Relaxed structures: Pd(111) on CaTiO3(001) (orthorhombic perovskite structure)

The metal film is strained to fit the substrate, and the learned potential PET-MAD placed it. DFT then relaxed the substrate's upper half and the film's two nearest planes, with the rest of the film rigid.

The substrate's slab alone (16 Ca, 48 O and 16 Ti atoms), relaxed in r2SCAN+rVV10:
80
Lattice="5.4347 0 0 0 15.2156 0 0 0 29.5517" pbc="T T F"
O 4.517 0.058 5.5
O 4.517 3.744 5.5
O 4.517 7.666 5.5
O 4.517 11.352 5.5
O 2.549 5.705 5.98
O 2.549 13.313 5.98
Ca 0.188 5.705 6.199
Ca 0.188 13.313 6.199
Ca 0.227 1.901 6.401
O 2.591 1.901 6.447
Ti 3.031 3.855 6.432
Ti 3.031 7.555 6.432
Ca 0.227 9.509 6.401
O 2.591 9.509 6.447
Ti 3.031 11.463 6.432
Ti 3.031 15.163 6.432
O 1.121 3.99 7.495
O 1.121 7.42 7.495
O 1.121 11.598 7.495
O 1.121 15.028 7.495
O 3.794 4.058 8.058
O 3.794 7.353 8.058
O 3.794 11.666 8.058
O 3.794 14.96 8.058
O 5.297 1.901 8.684
O 5.297 9.509 8.684
Ti 0.14 0.014 9.054
Ca 2.972 1.901 9.134
Ti 0.14 3.789 9.054
Ca 2.568 5.705 9.132
Ti 0.14 7.622 9.054
Ca 2.972 9.509 9.134
Ti 0.14 11.397 9.054
Ca 2.568 13.313 9.132
O 0.127 5.705 9.452
O 0.127 13.313 9.452
O 1.579 0.308 10.22
O 1.579 3.496 10.22
O 1.579 7.916 10.22
O 1.579 11.104 10.22
O 4.305 0.302 10.692
O 4.305 3.501 10.692
O 4.305 7.91 10.692
O 4.305 11.109 10.692
O 2.836 5.706 11.433
O 2.836 13.313 11.433
Ti 2.855 0.012 11.841
Ca 0.255 1.901 11.76
Ti 2.855 3.791 11.841
Ca 5.289 5.705 11.75
Ti 2.855 7.62 11.841
Ca 0.255 9.509 11.76
Ti 2.855 11.399 11.841
Ca 5.289 13.313 11.75
O 2.576 1.902 12.206
O 2.576 9.509 12.206
O 1.071 4.058 12.832
O 1.07 7.354 12.832
O 1.071 11.665 12.832
O 1.07 14.961 12.832
O 3.827 3.993 13.403
O 3.827 7.418 13.403
O 3.827 11.601 13.403
O 3.827 15.026 13.403
O 5.302 1.902 14.44
O 5.302 9.509 14.44
Ca 2.937 1.901 14.491
Ti 0.307 3.856 14.458
Ti 0.307 7.555 14.458
Ca 2.937 9.509 14.491
Ti 0.307 11.464 14.458
Ti 0.307 15.163 14.458
Ca 2.9 5.705 14.703
Ca 2.9 13.313 14.703
O 5.261 5.705 14.914
O 5.261 13.313 14.914
O 1.791 0.06 15.393
O 1.791 3.743 15.393
O 1.791 7.668 15.393
O 1.791 11.351 15.393

The strained film alone (48 Pd atoms), relaxed in r2SCAN+rVV10:
48
Lattice="5.4347 0 0 0 15.2156 0 0 0 29.5517" pbc="T T F"
Pd 0.743 2.166 17.799
Pd 3.461 2.166 17.799
Pd 2.102 4.702 17.799
Pd 4.819 4.702 17.799
Pd 0.743 7.238 17.799
Pd 3.461 7.238 17.799
Pd 2.102 9.774 17.799
Pd 4.819 9.774 17.799
Pd 0.743 12.31 17.799
Pd 3.461 12.31 17.799
Pd 2.102 14.846 17.799
Pd 4.819 14.846 17.799
Pd 0.744 0.612 19.987
Pd 3.462 0.612 19.987
Pd 2.103 3.148 19.987
Pd 4.82 3.148 19.987
Pd 0.744 5.684 19.987
Pd 3.462 5.684 19.987
Pd 2.103 8.22 19.987
Pd 4.82 8.22 19.987
Pd 0.744 10.756 19.987
Pd 3.462 10.756 19.987
Pd 2.103 13.292 19.987
Pd 4.82 13.292 19.987
Pd 2.103 1.569 22.145
Pd 4.82 1.569 22.145
Pd 0.744 4.105 22.145
Pd 3.462 4.105 22.145
Pd 2.103 6.641 22.145
Pd 4.82 6.641 22.145
Pd 0.744 9.177 22.145
Pd 3.462 9.177 22.145
Pd 2.103 11.713 22.145
Pd 4.82 11.713 22.145
Pd 0.744 14.249 22.145
Pd 3.462 14.249 22.145
Pd 0.744 2.414 24.392
Pd 3.462 2.414 24.392
Pd 2.103 4.95 24.392
Pd 4.82 4.95 24.392
Pd 0.744 7.486 24.392
Pd 3.462 7.486 24.392
Pd 2.103 10.022 24.392
Pd 4.82 10.022 24.392
Pd 0.744 12.558 24.392
Pd 3.462 12.558 24.392
Pd 2.103 15.094 24.392
Pd 4.82 15.094 24.392
